Relaxed structures from a DFT study of a vacancy of Sn in free-standing monolayer SnS (puckered)

They can include metastable forms and reference structures, such as a clean host or a free molecule. Learned potentials proposed many of the starting structures, and made any amorphous part.

A slab (S50Sn49, charge +2), relaxed in r2SCAN+rVV10:
99
Lattice="19.7938 0 0 0 21.7673 0 0 0 19" pbc="T T F"
S 17.753 20.048 7.654
S 6.015 20.051 7.656
Sn 8.035 0.083 7.75
Sn 15.722 0.083 7.769
Sn 11.874 0.044 7.879
Sn 0.133 0.224 7.908
Sn 3.821 0.239 7.921
Sn 3.962 17.322 7.981
Sn 7.925 17.337 8.019
Sn 15.829 17.336 8.019
Sn 19.786 17.337 7.992
Sn 11.876 17.382 8.105
Sn 7.822 4.43 8.166
Sn 11.87 4.388 8.195
Sn 15.923 4.424 8.173
Sn 0.186 4.147 8.315
Sn 3.777 4.156 8.304
Sn 0 12.943 8.308
Sn 3.966 12.936 8.31
Sn 7.937 12.979 8.307
Sn 15.821 12.981 8.304
S 1.983 20.137 8.296
S 9.934 20.072 8.329
S 13.813 20.074 8.329
Sn 0.033 8.631 8.353
Sn 3.923 8.634 8.354
Sn 7.898 8.625 8.372
Sn 15.865 8.627 8.366
Sn 11.882 8.652 8.355
Sn 11.878 13.011 8.361
S 5.9 2.585 8.528
S 9.824 2.639 8.467
S 13.921 2.626 8.468
S 17.847 2.581 8.53
S 5.945 15.637 8.54
S 17.812 15.64 8.54
S 9.931 6.84 8.747
S 5.922 6.901 8.749
S 13.838 6.856 8.744
S 17.835 6.891 8.746
S 1.977 15.716 8.664
S 9.867 15.689 8.678
S 13.884 15.69 8.676
S 1.977 6.91 8.825
S 1.982 11.24 8.806
S 5.962 11.241 8.793
S 9.927 11.273 8.809
S 13.83 11.273 8.805
S 17.799 11.253 8.792
S 1.993 2.257 8.911
Sn 5.949 19.847 10.046
Sn 17.783 19.879 10.052
S 16.015 0.129 10.375
S 7.773 0.184 10.358
S 11.858 0.48 10.449
S 4.135 18.145 10.447
S 7.751 18.194 10.542
S 15.999 18.185 10.534
S 19.604 18.164 10.459
S 4.34 21.709 10.518
S 19.441 21.723 10.503
S 11.875 17.979 10.588
S 7.882 4.673 10.741
S 15.864 4.671 10.747
S 11.899 4.48 10.803
S 0.01 4.611 10.841
S 3.95 4.62 10.833
S 0.006 13.535 10.825
S 3.958 13.532 10.825
S 7.91 13.538 10.821
S 15.845 13.541 10.819
Sn 9.865 2.149 10.949
S 7.956 9.024 10.915
S 11.881 9.049 10.9
S 15.812 9.034 10.908
S 3.975 9.07 10.904
S 19.778 9.072 10.902
S 11.878 13.582 10.896
Sn 1.969 19.842 10.87
Sn 9.933 19.792 10.912
Sn 13.83 19.794 10.913
Sn 5.939 2.043 11.03
Sn 17.816 2.031 11.032
Sn 13.777 2.248 10.962
Sn 5.936 15.3 11.115
Sn 17.819 15.303 11.115
Sn 1.982 15.231 11.192
Sn 9.881 15.281 11.217
Sn 13.875 15.283 11.216
Sn 1.978 6.308 11.346
Sn 5.852 6.38 11.277
Sn 9.846 6.368 11.253
Sn 13.902 6.375 11.255
Sn 17.896 6.375 11.274
Sn 1.979 10.777 11.344
Sn 5.956 10.778 11.332
Sn 9.909 10.785 11.337
Sn 13.856 10.786 11.334
Sn 17.804 10.786 11.331

A slab (S50Sn49, charge +2), relaxed in r2SCAN+rVV10:
99
Lattice="19.7938 0 0 0 21.7673 0 0 0 19" pbc="T T F"
S 17.855 20.175 7.493
Sn 15.674 0.201 7.673
Sn 0.142 0.135 7.84
Sn 11.76 0.085 7.832
Sn 11.889 17.28 7.849
Sn 0.014 17.368 7.812
Sn 15.855 17.356 7.754
Sn 7.915 17.322 7.905
Sn 3.958 17.392 7.935
Sn 7.892 21.634 7.853
Sn 15.871 4.393 8.017
Sn 15.81 12.923 7.958
Sn 0.092 13.014 8.01
Sn 11.829 13.032 8.027
Sn 4.055 21.74 7.996
Sn 0.016 4.419 8.083
Sn 11.801 4.394 8.083
Sn 15.737 8.709 8.077
Sn 19.602 8.908 8.102
Sn 4.004 13.014 8.112
Sn 7.893 13.017 8.101
S 13.766 20.159 8.143
Sn 7.836 4.617 8.232
Sn 11.862 8.697 8.166
Sn 4.052 8.585 8.292
Sn 7.959 8.69 8.336
S 13.981 15.598 8.311
S 17.804 15.661 8.258
S 5.996 19.851 8.293
S 9.902 20.004 8.275
S 2.008 20.075 8.26
S 13.91 2.595 8.37
S 17.828 2.603 8.377
S 17.955 11.102 8.416
S 9.952 15.537 8.357
S 5.909 15.646 8.43
S 1.921 15.661 8.427
S 1.915 2.624 8.474
S 9.769 2.758 8.473
S 17.778 7.065 8.52
S 13.838 11.263 8.487
S 5.662 2.959 8.639
S 2.51 6.331 8.647
S 13.809 6.94 8.565
S 5.932 11.215 8.612
S 2.022 11.305 8.558
S 9.881 11.315 8.6
S 9.94 6.864 8.702
S 6.001 6.953 8.864
Sn 3.598 4.15 9.195
Sn 17.775 19.901 9.894
S 16.035 0.082 10.273
S 19.55 18.144 10.306
S 15.978 18.187 10.27
S 7.862 0.392 10.376
S 11.807 0.511 10.395
S 8.007 17.744 10.419
S 11.964 17.813 10.351
S 3.885 17.888 10.448
S 19.448 21.729 10.417
S 4.075 0.162 10.53
S 15.942 13.376 10.463
S 11.962 13.544 10.548
S 19.754 13.509 10.525
S 15.873 4.769 10.566
S 0.092 9.042 10.624
S 15.812 9.162 10.617
S 3.936 13.556 10.634
S 7.894 13.556 10.61
S 11.996 4.589 10.675
S 19.741 4.793 10.658
S 11.884 9.174 10.689
Sn 13.811 19.758 10.698
S 7.925 4.811 10.821
S 3.943 9.115 10.8
Sn 17.81 15.258 10.82
Sn 9.908 19.48 10.821
Sn 1.953 19.74 10.836
Sn 17.798 2.031 10.868
Sn 13.664 2.297 10.878
S 7.993 9.159 10.856
Sn 13.931 15.193 10.86
Sn 9.884 15.337 10.928
Sn 5.849 19.648 10.873
Sn 9.768 2.131 10.962
Sn 17.818 10.841 11.006
Sn 1.958 15.258 10.964
Sn 5.936 15.338 10.993
Sn 5.856 1.925 11.123
Sn 13.927 6.474 11.084
Sn 17.814 6.538 11.068
Sn 1.981 10.88 11.102
Sn 13.857 10.926 11.056
Sn 9.968 6.433 11.225
Sn 1.87 6.5 11.237
Sn 5.951 10.894 11.164
Sn 9.962 10.951 11.155
Sn 6.02 6.571 11.426
S 3.96 4.728 11.507

A slab (S50Sn49, charge +2), relaxed in r2SCAN+rVV10:
99
Lattice="19.7938 0 0 0 21.7673 0 0 0 19" pbc="T T F"
S 5.912 20.18 7.664
Sn 8.066 0.167 7.814
Sn 19.7 21.689 7.832
Sn 11.991 0.063 8.011
Sn 3.737 0.211 7.99
Sn 3.961 17.338 7.959
Sn 19.787 17.279 8.038
Sn 7.915 17.412 8.013
Sn 15.871 21.745 8.031
Sn 15.894 4.483 8.145
Sn 15.819 17.322 8.122
Sn 11.874 17.424 8.122
Sn 7.955 4.414 8.208
Sn 11.942 4.367 8.176
Sn 3.964 12.976 8.198
Sn 7.906 12.977 8.199
Sn 15.799 13.042 8.244
Sn 19.775 12.982 8.241
Sn 0.225 4.14 8.344
Sn 3.89 8.714 8.302
Sn 7.933 8.671 8.282
Sn 11.893 8.688 8.284
Sn 15.836 8.664 8.305
Sn 19.79 8.724 8.292
Sn 11.827 12.992 8.263
S 1.936 20.07 8.298
Sn 4.074 4.64 8.411
S 17.811 19.936 8.412
S 9.957 20.143 8.362
S 9.876 2.578 8.55
S 13.934 2.683 8.545
S 17.861 2.723 8.526
S 5.957 15.678 8.496
S 13.903 20.046 8.502
S 5.912 2.721 8.554
S 2.049 15.631 8.571
S 13.805 15.637 8.624
S 17.801 15.581 8.575
S 9.841 15.76 8.638
S 5.784 6.773 8.683
S 9.904 6.945 8.698
S 13.82 6.871 8.732
S 17.826 6.957 8.691
S 9.842 11.181 8.668
S 1.986 11.263 8.712
S 5.958 11.26 8.692
S 13.802 11.309 8.724
S 17.772 11.288 8.726
S 1.957 7.009 8.797
S 1.618 2.01 9.27
Sn 5.951 19.945 10.058
S 0.299 0.744 10.288
S 7.702 0.158 10.405
S 0.049 17.808 10.535
S 4.134 18.179 10.45
S 7.718 18.245 10.526
S 11.962 0.489 10.571
S 15.971 0.452 10.554
S 11.856 17.979 10.626
S 4.272 21.747 10.566
S 15.882 4.743 10.73
S 3.999 13.49 10.72
S 7.904 13.518 10.719
S 15.871 17.854 10.66
S 11.797 4.613 10.762
S 0.002 4.749 10.834
S 7.909 4.749 10.767
S 7.858 9.003 10.804
S 3.974 9.124 10.84
S 11.863 9.102 10.828
S 15.782 9.089 10.843
S 19.763 9.155 10.839
S 0.033 13.511 10.766
S 11.775 13.502 10.792
S 15.8 13.535 10.773
S 3.905 4.702 10.931
Sn 17.871 19.53 10.946
Sn 1.978 19.715 10.873
Sn 9.933 19.837 10.934
Sn 5.937 2.069 11.034
Sn 14.024 2.155 11.067
Sn 10.122 2.312 11.058
Sn 17.901 2.289 11.053
Sn 2.001 15.228 11.117
Sn 5.936 15.268 11.056
Sn 17.816 15.264 11.139
Sn 13.887 19.638 11.055
Sn 13.884 6.414 11.243
Sn 9.864 6.477 11.233
Sn 17.869 6.507 11.228
Sn 5.935 10.848 11.241
Sn 9.853 10.788 11.217
Sn 13.807 15.247 11.166
Sn 9.85 15.255 11.164
Sn 1.956 6.473 11.336
Sn 5.895 6.45 11.28
Sn 1.975 10.867 11.262
Sn 13.829 10.856 11.262
Sn 17.771 10.855 11.268

A slab (S50Sn49), relaxed in r2SCAN+rVV10:
99
Lattice="19.7938 0 0 0 21.7673 0 0 0 19" pbc="T T F"
Sn 11.882 17.234 7.704
Sn 15.858 17.397 7.742
Sn 11.879 0.022 7.796
Sn 11.805 13.049 7.81
Sn 15.781 13.072 7.821
Sn 3.957 17.439 7.832
Sn 7.899 17.372 7.762
Sn 0.029 17.463 7.823
Sn 7.936 21.67 7.77
Sn 15.82 21.744 7.809
Sn 15.865 4.33 7.946
Sn 11.875 4.398 7.945
Sn 15.745 8.753 7.917
Sn 7.861 12.992 7.864
Sn 0.079 13.089 7.868
Sn 3.975 13.062 7.894
Sn 3.991 0.006 7.962
Sn 19.775 0.006 7.999
Sn 19.763 4.37 7.977
Sn 11.863 8.72 7.954
Sn 19.596 8.96 7.972
Sn 7.903 4.59 8.074
Sn 4.029 8.574 8.088
Sn 7.923 8.72 8.064
S 13.903 15.48 8.103
S 9.926 19.997 8.144
S 17.969 11.162 8.241
S 9.891 15.548 8.16
S 5.918 15.671 8.246
S 17.845 15.7 8.198
S 6.01 19.923 8.196
S 13.808 20.028 8.169
S 17.762 19.966 8.184
S 1.929 2.631 8.268
S 13.858 2.647 8.32
S 9.838 2.739 8.335
S 9.836 11.278 8.336
S 13.843 11.348 8.279
S 1.983 15.675 8.263
S 2.006 20.051 8.299
S 17.822 2.581 8.382
S 2.497 6.333 8.44
S 13.83 6.991 8.393
S 17.771 7.114 8.372
S 5.882 11.238 8.361
S 2.007 11.349 8.357
S 5.686 2.953 8.459
S 9.893 6.977 8.469
S 5.978 6.934 8.608
Sn 3.605 4.149 8.99
S 11.899 17.706 10.217
S 15.761 17.765 10.24
S 7.938 0.419 10.281
S 11.856 0.433 10.33
S 15.936 13.442 10.326
S 11.87 13.504 10.322
S 7.99 17.761 10.27
S 0.006 17.893 10.347
S 15.786 0.348 10.354
S 15.806 9.251 10.442
S 7.874 13.502 10.369
S 3.965 13.55 10.41
S 19.787 13.554 10.38
S 3.972 17.88 10.356
S 4.12 0.217 10.477
S 19.648 0.157 10.51
S 11.903 4.785 10.495
S 15.847 4.813 10.468
S 19.74 4.833 10.53
S 0.09 9.102 10.484
S 11.881 9.23 10.463
S 7.953 4.846 10.632
S 3.926 9.133 10.579
S 7.924 9.201 10.578
Sn 13.893 15.246 10.668
Sn 9.867 15.272 10.723
Sn 17.833 15.325 10.74
Sn 9.921 19.46 10.673
Sn 13.865 19.495 10.689
Sn 9.9 2.145 10.822
Sn 13.857 2.104 10.831
Sn 17.812 10.922 10.815
Sn 13.836 10.999 10.84
Sn 1.985 15.302 10.798
Sn 5.939 15.311 10.792
Sn 1.987 19.652 10.837
Sn 5.898 19.684 10.762
Sn 17.878 19.72 10.761
Sn 17.853 1.998 10.893
Sn 13.883 6.521 10.917
Sn 17.79 6.565 10.908
Sn 1.991 10.928 10.893
Sn 5.921 10.932 10.91
Sn 9.917 10.981 10.887
Sn 5.92 1.978 10.956
Sn 1.885 6.53 11.023
Sn 9.978 6.537 11.004
Sn 6.046 6.601 11.161
S 3.969 4.747 11.296

A slab (S50Sn49), relaxed in r2SCAN+rVV10:
99
Lattice="19.7938 0 0 0 21.7673 0 0 0 19" pbc="T T F"
S 1.982 7.022 7.715
Sn 4.095 8.807 7.837
Sn 19.66 8.815 7.856
Sn 0.114 4.121 8.122
Sn 3.851 4.123 8.12
Sn 11.88 8.672 8.103
Sn 7.993 8.762 8.059
Sn 15.767 8.764 8.07
Sn 7.926 13.096 8.13
Sn 15.828 13.097 8.143
Sn 0.016 13.162 8.107
Sn 3.941 13.17 8.098
Sn 11.879 13.16 8.123
Sn 7.843 4.288 8.229
Sn 11.878 4.319 8.224
Sn 15.915 4.287 8.233
Sn 0.002 17.515 8.235
Sn 3.957 17.516 8.231
Sn 7.895 17.479 8.231
Sn 15.859 17.473 8.238
Sn 11.879 0.002 8.316
Sn 11.879 17.255 8.256
Sn 7.958 21.688 8.305
Sn 15.8 21.691 8.311
Sn 0.001 0.002 8.384
Sn 3.952 0.008 8.381
S 5.997 7.065 8.408
S 17.762 7.066 8.416
S 1.982 11.38 8.421
S 5.845 11.306 8.465
S 17.912 11.297 8.487
S 9.902 11.396 8.532
S 13.856 11.394 8.54
S 1.987 2.458 8.638
S 9.89 6.967 8.556
S 13.869 6.967 8.559
S 9.859 15.527 8.593
S 13.904 15.524 8.598
S 1.98 15.741 8.603
S 5.935 15.724 8.601
S 17.822 15.722 8.61
S 9.874 2.62 8.689
S 13.883 2.618 8.692
S 6.053 19.905 8.666
S 17.703 19.905 8.672
S 1.98 20.004 8.73
S 9.965 19.974 8.722
S 13.795 19.978 8.724
S 5.865 2.55 8.761
S 17.893 2.551 8.77
Sn 1.983 6.846 10.123
S 0.275 8.839 10.448
S 3.698 8.842 10.429
S 0.216 5.145 10.601
S 3.754 5.153 10.605
S 11.876 9.175 10.615
S 7.934 9.267 10.594
S 15.821 9.264 10.609
S 0.032 13.533 10.647
S 3.933 13.534 10.639
S 11.876 4.838 10.737
S 7.841 4.871 10.712
S 15.913 4.868 10.714
S 7.77 13.356 10.696
S 15.984 13.36 10.709
S 11.876 13.484 10.68
S 7.958 0.398 10.841
S 15.799 0.399 10.847
S 11.878 0.499 10.838
S 11.881 17.608 10.801
S 8.001 17.72 10.758
S 15.756 17.722 10.765
S 3.972 17.859 10.772
S 19.786 17.857 10.776
S 4.111 0.124 10.902
S 19.648 0.125 10.905
Sn 1.991 10.825 10.912
Sn 5.899 6.715 10.972
Sn 17.866 6.704 10.976
Sn 6.088 11.104 10.975
Sn 17.658 11.105 10.996
Sn 9.862 6.555 11.099
Sn 13.893 6.554 11.101
Sn 9.956 10.944 11.06
Sn 13.796 10.939 11.068
Sn 9.872 15.222 11.123
Sn 13.878 15.222 11.129
Sn 1.982 15.292 11.122
Sn 5.877 15.293 11.119
Sn 17.881 15.292 11.129
Sn 9.888 2.202 11.223
Sn 13.869 2.203 11.226
Sn 9.896 19.427 11.229
Sn 13.861 19.432 11.231
Sn 5.865 19.701 11.226
Sn 17.89 19.697 11.232
Sn 5.868 1.991 11.276
Sn 17.892 1.991 11.285
Sn 1.98 19.633 11.267

A slab (S50Sn49), relaxed in r2SCAN+rVV10:
99
Lattice="19.7938 0 0 0 21.7673 0 0 0 19" pbc="T T F"
S 1.964 2.783 7.788
Sn 19.742 4.499 8.027
Sn 4.013 21.7 8.005
Sn 15.823 21.728 8.015
Sn 11.878 0.001 8.069
Sn 19.788 0.019 8.094
Sn 15.86 4.314 8.092
Sn 11.878 4.381 8.126
Sn 15.835 13.076 8.149
Sn 0.023 17.446 8.108
Sn 3.974 17.358 8.115
Sn 7.905 17.365 8.139
Sn 11.86 17.35 8.075
Sn 15.828 17.418 8.087
Sn 7.945 21.755 8.103
Sn 7.904 4.584 8.201
Sn 0.011 8.698 8.161
Sn 3.915 8.667 8.19
Sn 7.856 8.704 8.227
Sn 11.88 8.727 8.182
Sn 15.833 8.735 8.172
Sn 3.949 13.038 8.172
Sn 7.902 13.02 8.179
Sn 11.852 13.048 8.183
Sn 19.788 13.064 8.152
S 17.774 19.966 8.41
S 13.847 2.623 8.512
S 17.851 2.605 8.476
S 13.813 15.609 8.504
S 17.849 15.721 8.539
S 2.071 20.046 8.467
S 9.888 20.024 8.508
S 13.817 20.018 8.472
S 9.848 2.711 8.552
S 1.966 6.936 8.61
S 5.878 6.919 8.628
S 9.881 6.993 8.64
S 13.856 6.989 8.585
S 17.799 7.003 8.597
S 1.967 11.322 8.606
S 5.922 11.299 8.631
S 9.864 11.264 8.621
S 13.854 11.344 8.6
S 17.808 11.332 8.59
S 5.954 15.62 8.577
S 9.86 15.647 8.582
S 1.983 15.666 8.559
S 5.944 20.035 8.555
S 5.951 2.751 8.676
Sn 3.602 3.089 9.426
S 15.841 0.4 10.542
S 3.873 0.862 10.507
S 19.743 0.251 10.596
S 8.024 0.388 10.635
S 11.89 0.45 10.597
S 0.017 4.72 10.594
S 15.841 4.749 10.627
S 3.982 17.821 10.633
S 11.869 17.833 10.591
S 15.809 17.831 10.587
S 0.062 17.973 10.628
S 11.896 4.788 10.669
S 3.923 9.146 10.721
S 11.888 9.156 10.715
S 15.829 9.163 10.705
S 19.775 9.162 10.692
S 3.943 13.505 10.7
S 7.913 13.476 10.707
S 11.857 13.492 10.705
S 19.781 13.534 10.674
S 15.849 13.561 10.671
S 7.902 17.873 10.673
S 7.918 4.859 10.754
S 7.865 9.099 10.766
Sn 13.921 2.145 11.036
Sn 17.934 2.066 11.001
Sn 13.862 15.309 11.049
Sn 13.893 19.557 11.012
Sn 2.011 19.685 11.007
Sn 17.905 19.802 10.982
Sn 10 2.209 11.054
S 3.83 4.765 11.123
Sn 17.831 6.427 11.102
Sn 1.82 6.547 11.137
Sn 13.903 6.502 11.1
Sn 5.942 6.59 11.142
Sn 1.95 10.891 11.137
Sn 9.886 10.87 11.144
Sn 13.864 10.899 11.133
Sn 17.803 10.902 11.118
Sn 5.929 15.223 11.115
Sn 9.893 15.213 11.12
Sn 1.971 15.261 11.095
Sn 17.811 15.308 11.075
Sn 5.926 19.541 11.07
Sn 9.936 19.585 11.05
Sn 6.207 2.103 11.212
Sn 9.959 6.547 11.168
Sn 5.895 10.873 11.161

A slab (S50Sn49), relaxed in r2SCAN+rVV10:
99
Lattice="19.7938 0 0 0 21.7673 0 0 0 19" pbc="T T F"
Sn 11.823 17.293 7.731
Sn 11.859 0.036 7.85
S 2.26 3.084 7.807
Sn 7.806 12.933 7.827
Sn 15.995 13.145 7.839
Sn 12.037 13.194 7.797
Sn 7.891 17.388 7.801
Sn 16.007 17.54 7.832
Sn 15.791 0.035 7.869
Sn 11.916 4.4 7.938
Sn 8.039 8.819 7.866
Sn 12.019 8.782 7.895
Sn 0.071 13.046 7.919
Sn 3.92 13.033 7.923
Sn 0.157 17.527 7.891
Sn 3.994 17.458 7.871
Sn 7.939 21.742 7.868
Sn 4.054 0.084 8.03
Sn 15.926 4.303 7.962
Sn 0.046 4.535 7.958
Sn 15.876 8.752 7.971
Sn 19.766 21.696 8.021
Sn 7.946 4.503 8.088
Sn 3.79 8.517 8.094
Sn 19.751 8.684 8.091
S 13.631 15.37 8.144
S 9.57 10.947 8.194
S 9.867 15.602 8.172
S 17.658 19.864 8.249
S 9.899 20.036 8.218
S 13.83 20.066 8.219
S 13.871 2.625 8.34
S 10.012 7.097 8.337
S 5.836 11.26 8.329
S 14.007 11.472 8.276
S 2.03 15.724 8.344
S 5.912 15.665 8.253
S 17.944 15.822 8.265
S 6.01 19.995 8.272
S 17.911 2.588 8.381
S 9.888 2.712 8.375
S 13.918 6.997 8.376
S 1.982 11.271 8.404
S 17.885 11.351 8.384
S 2.045 20.11 8.377
S 5.314 6.313 8.473
S 17.779 6.992 8.485
S 5.926 2.757 8.634
S 1.854 6.882 8.669
Sn 3.975 4.255 8.932
S 11.851 17.815 10.246
S 11.584 13.172 10.308
S 7.867 13.492 10.335
S 15.591 17.586 10.331
S 7.952 17.787 10.317
S 7.996 0.395 10.407
S 11.867 0.424 10.388
S 15.799 0.411 10.402
S 7.556 8.75 10.353
S 12.002 9.332 10.404
S 3.964 13.517 10.443
S 0.049 13.575 10.428
S 15.95 13.689 10.353
S 4.013 17.903 10.4
S 0.074 17.982 10.419
S 19.596 0.112 10.53
S 4.1 0.285 10.546
S 15.826 4.738 10.498
S 19.73 4.707 10.546
S 11.903 4.848 10.465
S 15.851 9.25 10.484
S 8.018 4.954 10.603
S 3.877 9.099 10.588
S 19.743 9.213 10.598
Sn 10.006 11.043 10.731
Sn 9.843 15.182 10.714
Sn 13.976 15.417 10.689
Sn 13.797 19.528 10.735
Sn 13.954 11.067 10.83
Sn 5.943 15.27 10.795
Sn 17.934 15.396 10.812
Sn 9.875 19.516 10.753
Sn 5.95 19.657 10.828
Sn 17.956 19.769 10.833
Sn 13.853 2.141 10.864
Sn 17.849 2.078 10.894
Sn 9.929 2.161 10.879
Sn 13.903 6.532 10.899
Sn 9.997 6.683 10.891
Sn 5.91 10.759 10.858
Sn 17.809 10.978 10.933
Sn 2.038 15.288 10.873
Sn 2.094 19.704 10.921
Sn 17.792 6.438 10.999
Sn 5.986 6.614 11.037
Sn 1.949 10.915 10.953
Sn 5.965 1.925 11.129
Sn 1.783 6.419 11.24
S 3.67 4.571 11.269

A slab (S50Sn49, charge +1, net moment 1 μB), relaxed in r2SCAN+rVV10:
99
Lattice="19.7938 0 0 0 21.7673 0 0 0 19" pbc="T T F"
Sn 11.83 0.039 7.734
Sn 15.747 0.101 7.676
Sn 11.891 17.262 7.714
Sn 15.853 17.375 7.686
Sn 7.921 21.657 7.745
Sn 15.801 12.992 7.827
Sn 0.029 17.407 7.757
Sn 3.96 17.426 7.826
Sn 7.908 17.355 7.771
S 17.799 20.087 7.804
Sn 0.056 0.089 7.886
Sn 11.844 4.397 7.942
Sn 15.853 4.36 7.907
Sn 15.735 8.731 7.928
Sn 0.086 13.048 7.875
Sn 3.982 13.049 7.935
Sn 7.875 13.016 7.921
Sn 11.818 13.044 7.858
Sn 4.021 21.762 7.91
Sn 19.785 4.395 7.96
Sn 11.855 8.704 7.985
Sn 19.595 8.928 7.969
Sn 7.883 4.59 8.078
Sn 4.044 8.57 8.117
Sn 7.932 8.71 8.115
S 13.947 15.542 8.148
S 9.914 19.992 8.137
S 13.807 20.083 8.083
S 9.928 15.552 8.198
S 17.827 15.683 8.173
S 6.007 19.892 8.179
S 1.998 20.071 8.226
S 1.92 2.624 8.312
S 13.861 2.636 8.278
S 17.824 2.594 8.316
S 9.818 2.733 8.327
S 17.963 11.136 8.263
S 13.84 11.311 8.32
S 1.957 15.671 8.282
S 5.911 15.666 8.276
S 13.82 6.968 8.409
S 17.768 7.089 8.375
S 2.014 11.327 8.388
S 5.899 11.253 8.418
S 9.861 11.307 8.399
S 5.675 2.949 8.468
S 2.505 6.333 8.468
S 9.893 6.945 8.506
S 5.994 6.937 8.656
Sn 3.608 4.149 9.016
S 11.939 17.768 10.223
S 15.862 17.964 10.201
S 15.832 0.308 10.256
S 7.915 0.41 10.261
S 11.849 0.437 10.281
S 15.941 13.404 10.333
S 8.001 17.756 10.281
S 3.933 17.896 10.347
S 19.714 17.99 10.279
Sn 17.848 19.765 10.275
S 19.537 0.082 10.427
S 4.103 0.194 10.435
S 15.851 4.781 10.441
S 7.887 13.539 10.43
S 11.918 13.53 10.377
S 19.773 13.532 10.389
S 11.915 4.726 10.505
S 19.739 4.818 10.521
S 0.09 9.066 10.485
S 11.878 9.196 10.503
S 15.81 9.21 10.461
S 3.947 13.561 10.458
S 7.946 4.811 10.647
S 3.937 9.12 10.616
S 7.943 9.198 10.633
Sn 13.842 19.627 10.623
Sn 13.905 15.208 10.701
Sn 17.823 15.28 10.724
Sn 9.918 19.482 10.679
Sn 17.805 2.044 10.823
Sn 9.871 2.138 10.814
Sn 13.836 2.097 10.782
Sn 17.814 10.876 10.845
Sn 1.974 15.277 10.82
Sn 5.938 15.33 10.829
Sn 9.874 15.313 10.764
Sn 1.995 19.711 10.782
Sn 5.887 19.68 10.753
Sn 13.884 6.483 10.932
Sn 17.788 6.546 10.917
Sn 1.986 10.895 10.927
Sn 13.841 10.954 10.884
Sn 5.901 1.96 10.963
Sn 9.98 6.484 11.04
Sn 5.929 10.919 10.966
Sn 9.931 10.957 10.95
Sn 1.881 6.517 11.055
Sn 6.049 6.575 11.213
S 3.973 4.74 11.324

A slab (S50Sn49, charge +1, net moment 1 μB), relaxed in r2SCAN+rVV10:
99
Lattice="19.7938 0 0 0 21.7673 0 0 0 19" pbc="T T F"
S 6.033 20.047 7.667
Sn 8.035 0.078 7.805
Sn 15.77 0.027 8
Sn 11.928 0.051 7.998
Sn 3.7 0.29 7.975
Sn 3.961 17.378 8.02
Sn 7.929 17.388 8.028
Sn 19.761 0.084 8.077
Sn 15.816 17.35 8.121
Sn 0.005 17.377 8.104
Sn 11.87 17.362 8.134
Sn 7.841 4.415 8.188
Sn 11.895 4.384 8.231
S 17.739 19.981 8.154
Sn 0.171 4.124 8.339
Sn 3.806 4.194 8.317
Sn 15.925 4.399 8.252
Sn 3.923 8.643 8.329
Sn 7.885 8.672 8.326
Sn 11.875 8.675 8.349
Sn 3.954 12.981 8.276
Sn 7.929 12.989 8.267
Sn 11.877 13.039 8.34
Sn 15.829 13.031 8.324
Sn 19.784 12.993 8.327
Sn 15.858 8.635 8.391
Sn 0.03 8.654 8.36
S 1.941 20.12 8.407
S 9.964 20.088 8.37
S 5.916 2.586 8.536
S 9.838 2.619 8.516
S 5.948 15.68 8.52
S 13.836 20.045 8.469
S 13.908 2.667 8.589
S 17.827 15.664 8.616
S 17.847 2.575 8.659
S 5.921 6.926 8.728
S 9.901 6.921 8.727
S 5.942 11.274 8.741
S 13.839 15.631 8.659
S 2.011 15.711 8.66
S 9.858 15.686 8.669
S 1.971 6.924 8.811
S 13.827 6.861 8.766
S 17.837 6.918 8.767
S 1.975 11.28 8.778
S 9.914 11.277 8.76
S 13.844 11.314 8.793
S 17.798 11.28 8.797
S 2.049 2.321 8.918
Sn 5.973 19.909 10.06
S 7.73 0.121 10.412
S 4.17 18.174 10.494
S 7.757 18.199 10.545
S 4.305 21.745 10.54
S 19.559 0.073 10.645
S 15.866 0.32 10.572
S 11.898 0.491 10.553
S 11.843 17.927 10.629
S 15.852 17.943 10.64
S 19.777 18.007 10.606
Sn 17.873 19.737 10.628
S 7.882 4.714 10.746
S 11.788 4.58 10.815
S 3.973 4.667 10.846
S 15.869 4.714 10.813
S 3.981 13.54 10.791
S 7.898 13.528 10.781
S 0.024 13.555 10.844
S 15.845 13.568 10.839
S 0.032 4.643 10.856
S 3.969 9.103 10.868
S 7.924 9.091 10.862
S 11.874 9.096 10.886
S 15.802 9.061 10.925
S 19.79 9.112 10.902
S 11.848 13.557 10.873
Sn 9.928 19.79 10.943
Sn 5.948 2.041 11.033
Sn 10.026 2.295 11.014
Sn 13.846 19.645 11.027
Sn 2.019 19.825 10.974
Sn 13.942 2.118 11.089
Sn 5.946 15.31 11.084
Sn 17.866 2.025 11.169
Sn 9.832 6.439 11.24
Sn 2.003 15.251 11.186
Sn 9.873 15.264 11.198
Sn 13.855 15.3 11.206
Sn 17.822 15.322 11.177
Sn 1.996 6.348 11.333
Sn 5.873 6.431 11.258
Sn 13.891 6.402 11.272
Sn 17.914 6.399 11.291
Sn 1.99 10.823 11.312
Sn 5.939 10.833 11.281
Sn 9.887 10.833 11.289
Sn 13.845 10.831 11.317
Sn 17.804 10.815 11.325
